Relaxed structures from a DFT study of these cases:
- the reaction C5H7O2* + H2 → Hacac + H* at a full inhibitor layer of acetylacetone (enol) (bound by Hacac → C5H7O2* + ½ H2; 3.3 per nm²) on bare Mo(110)
- H2 adsorbed on a full inhibitor layer of acetylacetone (enol) (bound by Hacac → C5H7O2* + ½ H2; 3.3 per nm²) on bare Mo(110)

They can include metastable forms and reference structures, such as a clean host or a free molecule. Learned potentials proposed many of the starting structures, and made any amorphous part.

A slab (C25H37Mo88O10), relaxed in r2SCAN+rVV10 with the first 44 atoms held:
160
Lattice="12.9631 0 0 -6.1003 11.8623 0 0 0 27.5" pbc="T T F"
Mo 6.482 0 6
Mo 9.15 0.539 6
Mo 11.819 1.078 6
Mo 1.525 1.618 6
Mo 4.194 2.157 6
Mo 6.863 2.696 6
Mo 9.532 3.235 6
Mo -0.762 3.774 6
Mo 1.906 4.314 6
Mo 4.575 4.853 6
Mo 7.244 5.392 6
Mo -3.05 5.931 6
Mo -0.381 6.47 6
Mo 2.288 7.01 6
Mo 4.957 7.549 6
Mo 7.625 8.088 6
Mo -2.669 8.627 6
Mo 0 9.166 6
Mo 2.669 9.706 6
Mo 5.338 10.245 6
Mo -4.957 10.784 6
Mo -2.288 11.323 6
Mo 0 0 8.223
Mo 2.669 0.539 8.223
Mo 5.338 1.078 8.223
Mo 8.007 1.618 8.223
Mo 10.676 2.157 8.223
Mo 0.381 2.696 8.223
Mo 3.05 3.235 8.223
Mo 5.719 3.774 8.223
Mo 8.388 4.314 8.223
Mo -1.906 4.853 8.223
Mo 0.763 5.392 8.223
Mo 3.431 5.931 8.223
Mo 6.1 6.47 8.223
Mo 8.769 7.01 8.223
Mo -1.525 7.549 8.223
Mo 1.144 8.088 8.223
Mo 3.813 8.627 8.223
Mo 6.482 9.166 8.223
Mo -3.813 9.706 8.223
Mo -1.144 10.245 8.223
Mo 1.525 10.784 8.223
Mo 4.194 11.323 8.223
Mo 9.145 0.51 10.428
Mo 11.808 1.068 10.423
Mo 6.866 2.67 10.417
Mo 9.52 3.27 10.445
Mo -0.75 3.771 10.436
Mo 1.893 4.336 10.378
Mo 7.649 8.07 10.381
Mo -2.68 8.645 10.393
Mo 1.548 1.604 10.456
Mo 4.213 2.149 10.496
Mo 4.585 4.854 10.511
Mo 7.253 5.382 10.452
Mo -3.032 5.944 10.473
Mo -0.38 6.49 10.49
Mo 2.277 7.031 10.509
Mo 4.963 7.545 10.452
Mo -0.005 9.183 10.497
Mo 2.67 9.7 10.52
Mo 5.356 10.235 10.459
Mo -4.959 10.796 10.493
Mo -2.284 11.318 10.451
Mo 0.395 11.85 10.482
Mo 12.901 0.106 12.61
Mo 5.235 1.106 12.616
Mo 8.053 1.631 12.645
Mo 10.698 2.135 12.557
Mo 0.39 2.8 12.57
Mo 2.896 3.254 12.638
Mo 8.37 4.286 12.618
Mo 3.527 5.833 12.622
Mo 6.175 6.548 12.638
Mo 8.831 6.934 12.615
Mo -1.582 7.717 12.634
Mo 3.805 8.659 12.642
Mo 6.478 9.045 12.6
Mo -3.835 9.745 12.579
Mo 2.579 0.587 12.722
Mo 0.773 5.445 12.666
Mo 1.136 8.061 12.729
Mo -1.145 10.292 12.671
Mo 1.469 10.84 12.688
Mo 4.183 11.301 12.681
Mo 5.892 3.737 12.754
Mo -1.696 4.869 12.767
O -1.343 3.184 14.134
O 9.672 5.471 14.078
O 8.784 0.073 14.173
O 4.913 6.345 14.236
O 5.704 11.184 14.197
O 1.331 0.287 14.348
O 5.138 2.397 14.278
O 0.774 6.557 14.349
O 2.56 8.472 14.378
C 3.769 4.311 14.493
C 5.136 4.958 14.521
C 7.65 9.761 14.458
O 0.272 10.302 14.531
C -4.313 10.848 14.521
C 9.347 2.414 14.559
C 3.832 2.842 14.615
C -0.513 5.966 14.611
C -2.962 6.755 14.617
C 6.178 9.933 14.59
C 8.396 1.313 14.731
C 10.787 2.175 14.677
C -1.526 7.055 14.703
H 8.947 3.359 14.954
H 7.959 8.91 15.051
H 3.034 4.768 15.166
H -2.465 11.356 15.413
H -1.292 7.81 15.464
H 8.084 6.981 15.613
H -2.919 9.687 15.624
C -3.307 10.704 15.617
H 6.535 0.813 15.656
H -0.55 1.213 15.688
H 0.339 4.312 15.748
C 2.364 8.402 15.662
C 5.887 4.815 15.83
H 6.879 5.265 15.767
C 9.152 7.018 15.837
C 0.441 10.027 15.787
H 3.305 1.194 15.912
C 7.499 1.236 15.914
C 11.375 1.493 15.866
C 3.294 2.276 15.897
C -0.383 5.123 15.868
C 5.569 9.485 15.885
H 4.486 9.606 15.852
H 2.259 2.593 16.036
H 4.059 7.138 15.957
H 10.808 0.596 16.112
H 6.004 3.763 16.081
H -1.345 4.686 16.14
H 5.806 8.441 16.086
H 7.332 2.239 16.305
H -3.578 7.978 16.293
C 1.413 9.174 16.306
C 3.141 7.412 16.463
H -0.939 11.537 16.492
H 5.33 5.303 16.641
H 9.37 6.239 16.578
H 2.528 6.507 16.551
H -3.728 10.941 16.606
H 7.966 0.634 16.705
H 11.333 2.178 16.724
H 3.891 2.644 16.743
H -0.055 5.779 16.686
H 5.951 10.1 16.711
C -0.49 10.606 16.818
H -1.291 9.903 17.06
H 9.241 3.574 17.446
H 1.377 9.045 17.381
H 3.343 7.782 17.468
H 0.067 10.79 17.736
H 9.074 3.926 18.078

A slab (C20H29Mo88O8), relaxed in r2SCAN+rVV10 with the first 44 atoms held:
145
Lattice="12.9631 0 0 -6.1003 11.8623 0 0 0 27.5" pbc="T T F"
Mo 6.482 0 6
Mo 9.15 0.539 6
Mo 11.819 1.078 6
Mo 1.525 1.618 6
Mo 4.194 2.157 6
Mo 6.863 2.696 6
Mo 9.532 3.235 6
Mo -0.762 3.774 6
Mo 1.906 4.314 6
Mo 4.575 4.853 6
Mo 7.244 5.392 6
Mo -3.05 5.931 6
Mo -0.381 6.47 6
Mo 2.288 7.01 6
Mo 4.956 7.549 6
Mo 7.625 8.088 6
Mo -2.669 8.627 6
Mo 0 9.166 6
Mo 2.669 9.706 6
Mo 5.338 10.245 6
Mo -4.956 10.784 6
Mo -2.288 11.323 6
Mo 0 0 8.223
Mo 2.669 0.539 8.223
Mo 5.338 1.078 8.223
Mo 8.007 1.618 8.223
Mo 10.676 2.157 8.223
Mo 0.381 2.696 8.223
Mo 3.05 3.235 8.223
Mo 5.719 3.774 8.223
Mo 8.388 4.314 8.223
Mo -1.906 4.853 8.223
Mo 0.763 5.392 8.223
Mo 3.431 5.931 8.223
Mo 6.1 6.47 8.223
Mo 8.769 7.01 8.223
Mo -1.525 7.549 8.223
Mo 1.144 8.088 8.223
Mo 3.813 8.627 8.223
Mo 6.482 9.166 8.223
Mo -3.813 9.706 8.223
Mo -1.144 10.245 8.223
Mo 1.525 10.784 8.223
Mo 4.194 11.323 8.223
Mo 9.142 0.511 10.449
Mo 11.79 1.074 10.434
Mo 6.876 2.657 10.428
Mo -0.736 3.767 10.411
Mo 1.907 4.342 10.399
Mo 7.636 8.083 10.373
Mo -2.697 8.638 10.384
Mo -2.288 11.315 10.43
Mo 0.361 11.842 10.43
Mo 1.551 1.602 10.453
Mo 4.213 2.157 10.485
Mo 9.534 3.245 10.456
Mo 4.585 4.852 10.532
Mo 7.249 5.374 10.46
Mo -3.038 5.931 10.464
Mo -0.379 6.485 10.491
Mo 2.282 6.997 10.513
Mo 4.947 7.542 10.477
Mo -0.013 9.172 10.492
Mo 2.648 9.687 10.498
Mo 5.359 10.269 10.483
Mo -4.96 10.802 10.501
Mo 8.069 1.596 12.549
Mo 10.664 2.169 12.527
Mo 0.357 2.691 12.518
Mo 5.27 1.081 12.598
Mo 8.358 4.252 12.628
Mo 6.173 6.588 12.623
Mo 8.784 6.942 12.618
Mo -1.638 7.657 12.614
Mo 3.812 8.735 12.587
Mo 6.521 9.068 12.648
Mo -3.812 9.748 12.579
Mo -1.123 10.223 12.61
Mo -0.014 0.177 12.706
Mo 2.638 0.58 12.692
Mo 2.976 3.283 12.652
Mo -1.822 4.8 12.666
Mo 0.686 5.404 12.686
Mo 3.501 5.891 12.712
Mo 1.579 10.834 12.68
Mo 4.225 11.235 12.718
Mo 5.897 3.712 12.77
Mo 1.088 7.985 12.864
H 1.39 3.775 13.69
O 9.603 5.405 14.041
O 0.408 9.735 14.073
O 2.738 7.91 14.218
O 5.217 2.333 14.294
O 5.026 6.266 14.267
O 5.732 11.264 14.284
O 1.472 0.293 14.371
O 0.671 6.423 14.448
C 3.88 4.255 14.531
C 7.724 9.811 14.496
C -4.177 10.848 14.541
C 3.922 2.79 14.635
C 5.249 4.885 14.556
C -0.621 5.853 14.592
C -3.046 6.669 14.623
C 6.259 10.013 14.64
C -1.614 6.955 14.681
C 1.35 10.461 14.916
H 6.102 0.295 15.098
H 8.005 8.944 15.08
H 3.147 4.725 15.199
H -1.347 7.732 15.406
C 2.604 8.34 15.507
H -2.265 11.243 15.472
H 0.16 4.126 15.647
H 8.005 6.955 15.618
C -3.167 10.657 15.648
C -0.639 4.863 15.743
H -2.854 9.613 15.676
C 0.679 11.559 15.705
H -1.589 4.325 15.777
C 6.02 4.714 15.846
H 7.004 5.173 15.771
C 9.073 6.932 15.843
C 2.061 9.536 15.799
H 3.403 1.124 15.905
C 3.359 2.204 15.896
C 5.659 9.471 15.902
H 4.577 9.583 15.883
H 2.314 2.494 16.011
H 5.902 8.415 16.023
H 7.541 0.372 16.1
H 6.161 3.657 16.066
H 4.066 7.002 16.28
H -3.608 7.869 16.318
H 2.394 6.506 16.536
C 3.069 7.367 16.529
H 9.253 6.127 16.567
H -3.59 10.926 16.625
H 0.115 11.142 16.553
H 5.477 5.179 16.681
H -0.517 5.408 16.69
H 3.928 2.584 16.754
H 6.047 10.025 16.767
H 2.068 9.809 16.851
H 3.073 7.818 17.521
